Relaxed surfaces of CaSb2H2F14 (P21/c)

Miller indices refer to the conventional cell with roughly a = 9.4 Å, b = 10.9 Å, c = 12.3 Å, beta = 120.3°. A slab's termination, or an adsorbate's site, needn't be the most stable one. Unless it was free, the lattice is the bulk crystal's, which may come from another functional.

A (11-1) slab (8 Ca, 112 F, 16 H and 16 Sb atoms), relaxed in r2SCAN with the first 88 atoms held:
152
Lattice="11.1815 0 0 2.6683 14.0186 0 0 0 31.8588" pbc="T T F"
F 3.067 11.812 11.886
F 6.047 12.504 11.937
F 11.106 13.036 11.855
F 7.701 2.348 12.125
F 6.845 9.663 12.327
F 8.785 11.855 12.477
F 1.876 5.564 12.623
F 10.036 8.916 12.55
F 3.893 1.376 12.836
Sb 2.996 10.115 12.79
Sb 9.265 3.165 12.863
F 1.306 0.822 13.14
F 5.417 3.522 13.402
F 10.867 4.058 13.407
F 8.231 7.261 13.601
F 2.778 8.494 13.684
F 4.561 10.665 13.743
H 5.743 4.326 13.81
Ca 6.821 11.417 13.81
F 8.219 4.319 13.878
F 2.226 3.147 14.085
F 10.818 6.847 14.079
F 13.153 10.978 14.134
Sb 2.668 1.297 14.311
F 9.484 1.95 14.26
Sb 9.593 8.306 14.311
F 7.034 0.644 14.363
F 6.034 5.635 14.489
F 8.368 9.766 14.544
F 5.779 13.465 14.538
F 10.967 12.294 14.744
Ca 1.184 5.195 14.813
H 13.443 12.287 14.813
F 3.444 5.948 14.88
F 5.227 8.119 14.939
F 10.955 9.352 15.022
F 8.319 12.555 15.216
F 2.588 13.091 15.221
F 4.031 1.773 15.483
F 1.443 1.218 15.787
Sb 5.008 6.498 15.833
Sb 9.921 13.448 15.76
F 6.129 11.049 16
F 10.402 4.757 16.146
F 9.151 7.696 16.073
F 12.342 6.95 16.296
F 8.817 0.246 16.498
F 1.958 4.109 16.686
F 4.938 4.801 16.737
F 8.08 3.577 16.768
F 6.61 6.842 16.821
F 6.228 0.563 16.886
F 3.824 10.229 17.056
Ca 11.078 0.154 17.248
H 1.487 7.18 17.167
F 3.962 7.249 17.175
F 9.992 12.208 17.23
F 10.385 2.372 17.348
F 4.528 12.777 17.396
H 2.388 3.825 17.496
H 9.313 10.889 17.452
F 8.883 10.037 17.559
Sb 9.593 4.066 17.738
Sb 5.337 11.075 17.738
F 12.972 12.113 17.917
H 5.617 4.307 17.98
H 12.542 11.261 18.024
F 8.801 5.759 18.128
F 6.145 9.373 18.08
Ca 8.109 7.978 18.228
F 11.863 9.942 18.246
F 4.042 0.883 18.301
H 6.518 0.952 18.309
F 6.849 11.921 18.42
F 1.777 7.569 18.59
F 1.394 1.289 18.655
F 3.067 3.331 18.739
F 11.106 4.555 18.708
F 6.047 4.023 18.79
F 10.369 7.886 18.978
F 6.845 1.182 19.18
F 8.785 3.374 19.33
F 10.036 0.435 19.403
F 4.544 11.101 19.476
Sb 2.996 1.634 19.643
F 6.561 6.914 19.689
Sb 11.933 8.702 19.716
F 3.974 6.359 19.993
F 7.498 9.106 7.43
F 8.369 6.546 7.809
F 5.734 7.183 8.287
Sb 7.411 7.823 8.775
F 3.29 5.475 9.109
H 6.833 1.03 9.225
F 6.344 1.841 9.312
F 9.128 8.486 9.444
F 10.196 13.569 9.382
F 8.081 12.055 9.927
F 6.622 9.119 9.956
F 1.08 4.557 10.338
F 7.418 6.633 10.297
F 10.408 10.925 10.409
H 6.687 5.32 10.489
F 1.718 7.179 10.489
F 6.237 4.476 10.597
Ca 11.049 8.565 10.594
Sb 2.618 5.48 10.845
Sb 9.576 12.592 10.901
F 3.5 3.794 11.218
F 10.308 6.534 11.156
H 9.824 5.69 11.258
F 5.997 0.197 11.412
Ca 5.487 2.49 11.429
F 9.114 4.481 11.44
F 4.049 9.358 11.448
H 6.695 9.428 11.403
F 4.103 6.384 11.522
F 10.263 2.117 11.692
F 12.58 9.741 11.778
H 5.124 12.525 11.758
F 8.104 9.145 20.218
F 2.347 9.583 20.331
F 11.083 12.767 20.531
F 5.516 13.994 20.5
F 4.624 2.108 20.562
Ca 6.782 2.854 20.644
F 10.906 9.868 20.744
F 2.062 2.495 20.999
F 12.066 7.464 21.093
F 4.919 8.663 21.078
H 8.145 9.55 21.085
F 2.502 12.465 21.098
F 8.358 12.575 21.084
Sb 5.359 6.765 21.189
Sb 12.369 13.922 21.221
F 5.931 4.92 21.35
F 8.455 1.371 21.359
Ca 3.911 10.715 21.553
F 11.088 1.017 21.759
F 5.933 11.737 21.843
F 6.803 7.254 22.271
F 8.016 10.261 22.428
F 6.106 1.929 22.737
F 4.223 6.597 22.656
Sb 7.618 12.112 22.723
H 5.47 1.233 22.848
F 12.006 13.392 22.974
F 7.141 13.933 23.03
F 9.16 12.315 23.735
F 4.373 10.655 23.807
H 5.229 11.004 24.092
F 6.609 11.599 24.284

A (11-1) slab (12 Ca, 168 F, 24 H and 24 Sb atoms), relaxed in r2SCAN with the first 85 atoms held:
228
Lattice="11.1815 0 0 2.6683 14.0186 0 0 0 38.7118" pbc="T T F"
F 4.031 1.773 15.483
F 1.443 1.218 15.787
Sb 5.008 6.498 15.833
Sb 9.921 13.448 15.76
F 6.129 11.049 16
F 10.402 4.757 16.146
F 9.151 7.696 16.073
F 12.342 6.95 16.296
F 8.817 0.246 16.498
F 1.958 4.109 16.686
F 4.938 4.801 16.737
F 8.08 3.577 16.768
F 6.61 6.842 16.821
F 6.228 0.563 16.886
F 3.824 10.229 17.056
Ca 11.078 0.154 17.248
H 1.487 7.18 17.167
F 3.962 7.249 17.175
F 9.992 12.208 17.23
F 10.385 2.372 17.348
F 4.528 12.777 17.396
H 2.388 3.825 17.496
H 9.313 10.889 17.452
F 8.883 10.037 17.559
Sb 9.593 4.066 17.738
Sb 5.337 11.075 17.738
F 12.972 12.113 17.917
H 5.617 4.307 17.98
H 12.542 11.261 18.024
F 8.801 5.759 18.128
F 6.145 9.373 18.08
Ca 8.109 7.978 18.228
F 11.863 9.942 18.246
F 4.042 0.883 18.301
H 6.518 0.952 18.309
F 6.849 11.921 18.42
F 1.777 7.569 18.59
F 1.394 1.289 18.655
F 3.067 3.331 18.739
F 11.106 4.555 18.708
F 6.047 4.023 18.79
F 10.369 7.886 18.978
F 6.845 1.182 19.18
F 8.785 3.374 19.33
F 10.036 0.435 19.403
F 4.544 11.101 19.476
Sb 2.996 1.634 19.643
F 6.561 6.914 19.689
Sb 11.933 8.702 19.716
F 3.974 6.359 19.993
F 8.085 9.059 20.255
F 2.354 9.595 20.26
F 2.778 0.013 20.537
F 10.899 12.798 20.454
F 4.561 2.184 20.596
Ca 6.821 2.936 20.663
H 8.412 9.863 20.663
F 10.887 9.856 20.732
F 4.894 8.685 20.938
F 13.486 12.384 20.932
F 1.971 2.497 20.987
F 12.152 7.488 21.113
F 9.703 6.181 21.216
Sb 5.337 6.835 21.165
Sb 12.261 13.844 21.165
F 8.702 11.172 21.342
F 8.368 1.285 21.397
F 5.779 4.984 21.391
F 10.967 3.813 21.597
H 2.261 3.806 21.666
Ca 3.852 10.733 21.666
F 6.112 11.485 21.733
F 7.895 13.656 21.792
F 10.955 0.871 21.875
F 8.319 4.074 22.069
F 2.588 4.61 22.074
F 6.699 7.31 22.336
Sb 9.921 4.967 22.613
F 4.112 6.755 22.64
Sb 7.677 12.035 22.686
F 6.129 2.568 22.853
F 11.819 13.234 22.926
F 13.07 10.295 22.999
F 3.828 12.487 23.149
F 11.486 5.784 23.351
F 7.636 9.023 7.356
F 8.412 6.445 7.818
F 5.809 7.197 8.303
Sb 7.515 7.792 8.745
F 3.3 5.554 9.09
H 6.683 1.051 9.241
F 6.225 1.878 9.356
F 9.264 8.414 9.377
F 10.008 13.579 9.365
F 6.796 9.156 9.889
F 7.928 12.042 9.976
F 7.5 6.657 10.311
F 1.11 4.637 10.354
F 10.29 10.949 10.402
F 1.729 7.255 10.508
H 6.751 5.366 10.56
F 6.285 4.538 10.717
Ca 11.076 8.665 10.658
Sb 2.656 5.565 10.835
Sb 9.438 12.602 10.906
F 3.551 3.889 11.226
F 12.819 10.052 11.211
H 9.861 5.798 11.326
F 10.332 6.65 11.326
F 4.255 9.406 11.251
H 6.782 9.465 11.346
F 9.177 4.526 11.38
F 5.876 0.198 11.457
F 10.396 2.185 11.486
Ca 5.501 2.545 11.505
F 4.14 6.489 11.485
F 3.533 11.93 11.554
H 4.998 12.417 11.71
F 10.985 13.09 11.81
F 5.919 12.53 11.944
F 7.766 2.323 11.984
F 6.896 9.689 12.277
Sb 3.113 10.28 12.431
F 8.737 11.812 12.504
F 1.947 5.628 12.623
Sb 9.364 3.129 12.707
F 10.241 9.144 12.695
F 3.873 1.447 12.824
F 1.31 0.819 13.135
F 2.607 8.707 13.299
F 10.89 4.102 13.367
F 5.513 3.502 13.546
F 8.382 7.39 13.518
F 4.55 10.674 13.64
F 13.132 11.266 13.562
F 8.271 4.16 13.822
Ca 6.814 11.408 13.813
H 5.86 4.317 13.918
F 9.612 1.838 14.039
F 2.215 3.157 14.094
F 10.923 6.971 14.11
Sb 2.664 1.311 14.31
F 7.05 0.65 14.367
Sb 9.68 8.397 14.386
F 6.09 5.663 14.51
F 5.792 13.48 14.521
F 8.412 9.818 14.59
H 13.418 12.375 14.632
F 10.971 12.29 14.748
Ca 1.187 5.196 14.781
F 3.458 5.946 14.868
F 5.179 8.119 14.926
F 10.981 9.425 15.222
F 8.316 12.564 15.213
F 2.613 13.013 15.232
F 4.578 9.65 23.524
F 10.738 9.145 23.622
F 7.612 10.344 23.592
F 3.772 1.696 23.696
F 8.879 6.099 23.731
F 9.287 12.371 23.659
F 6.622 12.774 24.034
H 4.147 12.852 23.968
F 9.974 3.737 24.092
Ca 2.574 5.693 24.114
F 1.825 7.901 24.239
F 8.768 1.59 24.259
H 9.23 2.431 24.258
F 4.441 4.218 24.283
H 5.116 9.355 24.275
Sb 5.231 2.494 24.524
F 1.731 3.546 24.569
Sb 12.252 9.619 24.596
F 6.037 0.787 24.831
H 8.283 9.76 24.852
H 1.194 2.922 25.048
F 11.478 11.32 24.988
Ca 10.739 13.554 25.032
H 9.139 6.318 25.176
F 6.714 6.397 25.265
F 6.662 3.308 25.386
F 4.103 6.907 25.423
F 5.904 8.893 25.393
F 4.383 13.566 25.397
F 8.74 9.452 25.634
F 2.573 10.094 25.582
F 0.416 1.79 25.774
F 12.934 13.506 25.828
F 9.509 6.478 26.05
F 4.317 2.335 26.21
F 11.431 8.927 26.192
F 1.825 5.695 26.342
Sb 5.644 7.321 26.489
F 9.31 12.463 26.529
Sb 0.588 0.182 26.791
F 7.999 0.871 26.922
F 6.953 11.619 27.304
F 7.253 7.804 27.442
Ca 9.53 8.247 27.448
F 11.283 4.148 27.529
F 5.405 5.77 27.505
F 4.647 8.371 27.649
F 2.143 0.946 27.655
F 3.484 12.618 27.731
H 8.113 1.114 27.84
F 8.382 4.057 27.879
F 5.11 0.027 28.147
F 10.665 0.917 28.099
F 11.298 6.816 28.106
F 2.668 3.885 28.192
Sb 1.368 5.351 28.183
Sb 8.453 12.212 28.232
F 9.176 10.411 28.268
Ca 3.994 2.046 28.402
F 5.934 3.259 28.622
F 2.724 6.519 28.68
F 10.022 12.858 29.01
F 7.984 1.746 29.242
Sb 7.623 3.604 29.515
F 8.893 7.278 29.491
H 8.207 6.632 29.632
F 7.163 5.431 29.82
F 7.634 11.981 29.888
F 12.106 4.971 29.952
F 9.171 3.807 30.519
F 4.447 2.054 30.649
H 5.28 2.458 30.929
F 6.618 3.122 31.086
